Relaxed point defects in Ag2SiSe3 (Cmc21)

Each is one defect in a periodic cell, named by the atoms that it adds and removes. Nearby atoms may have rearranged, and its site needn't be the most stable one. Unless it was free, the lattice is the bulk crystal's, which may come from another functional.

V in place of one Si atom (Ag16Se24Si7V, charge +1), loosely relaxed in r2SCAN+rVV10:
48
Lattice="0 7.3331 -6.6349 0 7.3331 6.6349 11.9217 0 0" pbc="T T T"
Se 5.943 8.316 -4.475
Se 4.088 5.114 -4.155
Se 7.844 5.114 -4.151
Se 1.842 8.828 -4.108
Se 10.067 8.859 -4.102
Si 5.966 6.173 -3.583
V 0.006 9.974 -3.468
Ag 1.864 6.338 -3.382
Ag 10.072 6.362 -3.432
Ag 4.198 9.991 -3.344
Ag 7.694 9.964 -3.327
Se 5.978 6.292 -1.194
Se 11.897 2.736 -1.098
Se 0.008 9.964 -1.054
Se 10.002 5.935 -0.855
Se 4.061 2.196 -0.762
Se 1.92 5.952 -0.811
Se 4.043 9.448 -0.798
Se 7.891 9.451 -0.778
Se 7.85 2.217 -0.731
Se 1.922 13.137 -0.715
Se 10.01 13.105 -0.748
Si -0.001 4.933 -0.318
Si 5.966 8.427 -0.288
Si 5.956 1.139 -0.234
Si 0.009 12.119 -0.171
Ag 10.099 0.925 -0.051
Ag 1.763 0.975 -0.077
Ag 4.312 11.918 -0.073
Ag 7.607 11.913 -0.063
Ag 4.205 4.679 -0.021
Ag 7.731 4.694 0.045
Ag 1.727 8.328 0.189
Ag 10.219 8.286 0.164
Se 11.904 4.729 2.042
Se 5.976 8.285 2.111
Se 0.013 12.021 2.21
Se 4.034 5.149 2.538
Se 7.89 5.129 2.598
Se 1.913 8.825 2.697
Se 9.996 8.869 2.652
Si 5.959 6.164 3.05
Si 0 9.883 3.159
Ag 4.325 10.011 3.32
Ag 1.657 6.315 3.373
Ag 10.255 6.382 3.355
Ag 7.59 10.022 3.355
Se 5.967 6.358 5.447

V in place of one Si atom (Ag16Se24Si7V, charge -1, atomic moments summing to 1.8 μB), loosely relaxed in r2SCAN+rVV10:
48
Lattice="0 7.3331 -6.6349 0 7.3331 6.6349 11.9217 0 0" pbc="T T T"
Se 5.959 8.298 -4.482
Se 9.907 8.757 -4.181
Se 4.073 5.123 -4.115
Se 7.872 5.128 -4.095
Se 2.035 8.733 -4.119
Si 5.97 6.162 -3.582
V 0.008 9.825 -3.568
Ag 1.754 6.339 -3.296
Ag 10.191 6.381 -3.32
Ag 4.231 10.021 -3.348
Ag 7.706 9.969 -3.319
Se 11.876 2.772 -1.151
Se 5.969 6.312 -1.178
Se 0.035 9.995 -1.076
Se 4.033 2.133 -0.765
Se 1.932 5.901 -0.761
Se 9.997 5.907 -0.785
Se 4.052 9.466 -0.787
Se 7.876 9.486 -0.753
Se 10.026 13.128 -0.821
Se 1.883 13.207 -0.75
Se 7.855 2.166 -0.747
Si 5.965 8.455 -0.268
Si 5.95 1.128 -0.243
Si 0 4.92 -0.217
Si 0.005 12.104 -0.222
Ag 10.247 0.918 -0.045
Ag 1.565 1.012 0.026
Ag 4.224 4.609 -0.008
Ag 7.714 4.643 0.032
Ag 4.192 11.951 -0.046
Ag 7.692 11.969 -0.017
Ag 1.684 8.322 0.13
Ag 10.266 8.332 0.079
Se 0.006 4.734 2.084
Se 5.973 8.293 2.137
Se 0.004 12.038 2.167
Se 4.041 5.169 2.546
Se 7.876 5.134 2.593
Se 1.916 8.871 2.65
Se 10.001 8.894 2.6
Si 5.962 6.168 3.07
Si 11.92 9.918 3.111
Ag 1.661 6.374 3.33
Ag 10.252 6.401 3.267
Ag 4.33 10.025 3.349
Ag 7.597 10.029 3.36
Se 5.956 6.327 5.469

V in place of one Si atom (Ag16Se24Si7V, charge -3, atomic moments summing to 1.8 μB), relaxed in r2SCAN+rVV10:
48
Lattice="0 7.3331 -6.6349 0 7.3331 6.6349 11.9217 0 0" pbc="T T T"
Ag 2.13 8.005 -6.013
Se 5.84 8.194 -4.509
Se 4.137 4.924 -4.082
Se 7.839 4.962 -4.068
V 0.003 9.99 -4.107
Ag 1.863 6.303 -3.677
Ag 10.125 6.358 -3.724
Si 5.977 6.064 -3.579
Se 2.095 8.871 -3.62
Se 9.812 8.901 -3.649
Ag 7.391 9.984 -3.286
Ag 4.403 10.171 -3.168
Se 11.912 10.216 -1.359
Se 5.974 6.311 -1.163
Se 10.118 5.66 -1.058
Se 1.812 5.729 -1.005
Se 1.921 13.311 -0.906
Se 10.039 13.337 -0.934
Se 4.051 2.159 -0.729
Se 7.882 2.177 -0.675
Se 4.037 9.443 -0.676
Se 7.86 9.486 -0.732
Ag 10.398 8.174 -0.411
Si 5.966 1.131 -0.257
Ag 1.457 8.224 -0.312
Si 0.008 12.208 -0.34
Si 5.968 8.468 -0.226
Ag 4.065 4.709 -0.094
Ag 4.091 11.986 -0.088
Ag 7.89 12.008 -0.06
Se 0.059 2.474 -0.025
Si 0.009 4.75 -0.048
Ag 7.872 4.744 -0.035
Ag 9.883 0.721 0.578
Se 0.014 12.118 1.943
Se 10.101 8.979 2.107
Se 11.913 5.099 2.219
Se 6.008 8.306 2.188
Se 1.781 8.995 2.193
Se 4.05 5.198 2.495
Se 7.842 5.096 2.568
Si 5.962 6.179 3.063
Ag 9.996 6.698 3.202
Ag 1.857 6.711 3.263
Ag 4.008 9.703 3.318
Si 11.869 10.023 3.255
Ag 7.965 9.739 3.374
Se 5.981 6.31 5.475

V in place of one Si atom (Ag16Se24Si7V, charge -2, atomic moments summing to 2.4 μB), loosely relaxed in r2SCAN+rVV10:
48
Lattice="0 7.3331 -6.6349 0 7.3331 6.6349 11.9217 0 0" pbc="T T T"
Se 5.956 8.152 -4.464
Se 4.061 4.951 -4.304
Se 7.921 4.985 -4.259
Se 9.923 8.745 -4.076
Se 2.068 8.69 -4.024
Si 5.976 5.938 -3.698
V 0.046 9.83 -3.563
Ag 7.631 9.966 -3.353
Ag 4.302 10.058 -3.388
Ag 1.935 6.224 -3.303
Ag 10.068 6.294 -3.338
Se 5.945 6.299 -1.377
Se 11.823 2.8 -1.183
Se 0.056 10.028 -1.067
Se 10.037 13.178 -0.857
Se 9.991 5.948 -0.766
Se 4.101 9.444 -0.827
Se 7.811 9.457 -0.785
Se 1.842 13.317 -0.782
Se 1.95 5.902 -0.739
Se 3.99 2.121 -0.582
Se 7.87 2.184 -0.556
Ag 4.093 11.949 -0.261
Si 5.942 1.119 -0.166
Si 11.918 4.946 -0.237
Ag 7.724 11.953 -0.184
Si 0.006 12.144 -0.244
Ag 4.357 4.647 -0.054
Si 5.952 8.337 -0.139
Ag 7.594 4.739 -0.036
Ag 10.174 8.422 0.02
Ag 10.306 0.911 0.076
Ag 1.795 8.369 0.085
Ag 1.372 1.06 0.171
Se 0.007 4.726 2.066
Se 0.017 12.063 2.154
Se 6.005 8.458 2.382
Se 4.082 5.227 2.518
Se 7.831 5.158 2.564
Se 1.927 8.889 2.636
Se 10.016 8.892 2.578
Si 5.97 6.292 3.102
Si 0.006 9.924 3.079
Ag 10.203 6.383 3.207
Ag 1.686 6.376 3.267
Ag 4.264 10.05 3.579
Ag 7.737 10.06 3.583
Se 5.954 6.344 5.481

V in place of one Si atom (Ag16Se24Si7V, atomic moments summing to 0.9 μB), loosely relaxed in r2SCAN+rVV10:
48
Lattice="0 7.3331 -6.6349 0 7.3331 6.6349 11.9217 0 0" pbc="T T T"
Se 5.948 8.312 -4.474
Se 4.074 5.129 -4.131
Se 7.857 5.122 -4.12
Se 1.988 8.778 -4.128
Se 9.938 8.789 -4.137
Si 5.967 6.17 -3.579
V 0.004 9.803 -3.582
Ag 10.144 6.34 -3.373
Ag 1.798 6.338 -3.33
Ag 4.24 10.035 -3.324
Ag 7.669 9.988 -3.303
Se 5.977 6.298 -1.183
Se 11.898 2.739 -1.118
Se 0.01 9.992 -1.123
Se 4.052 2.184 -0.764
Se 1.907 5.932 -0.771
Se 10.011 5.919 -0.808
Se 4.041 9.446 -0.785
Se 7.883 9.468 -0.754
Se 10.014 13.116 -0.778
Se 7.856 2.202 -0.73
Se 1.914 13.153 -0.738
Si 5.964 8.437 -0.276
Si 5.954 1.145 -0.231
Si 11.919 4.903 -0.227
Si 0.008 12.106 -0.218
Ag 10.165 0.925 -0.056
Ag 1.705 0.977 -0.051
Ag 4.275 11.922 -0.054
Ag 4.182 4.67 -0.018
Ag 7.752 4.688 0.044
Ag 7.633 11.946 -0.04
Ag 1.659 8.344 0.144
Ag 10.27 8.321 0.113
Se 11.914 4.696 2.096
Se 5.975 8.296 2.126
Se 0.018 12.023 2.175
Se 4.037 5.171 2.545
Se 7.884 5.143 2.605
Se 10 8.885 2.618
Se 1.911 8.854 2.659
Si 5.96 6.175 3.063
Si 11.92 9.903 3.135
Ag 1.661 6.361 3.349
Ag 10.258 6.403 3.32
Ag 4.317 10.02 3.324
Ag 7.597 10.023 3.363
Se 5.956 6.356 5.461
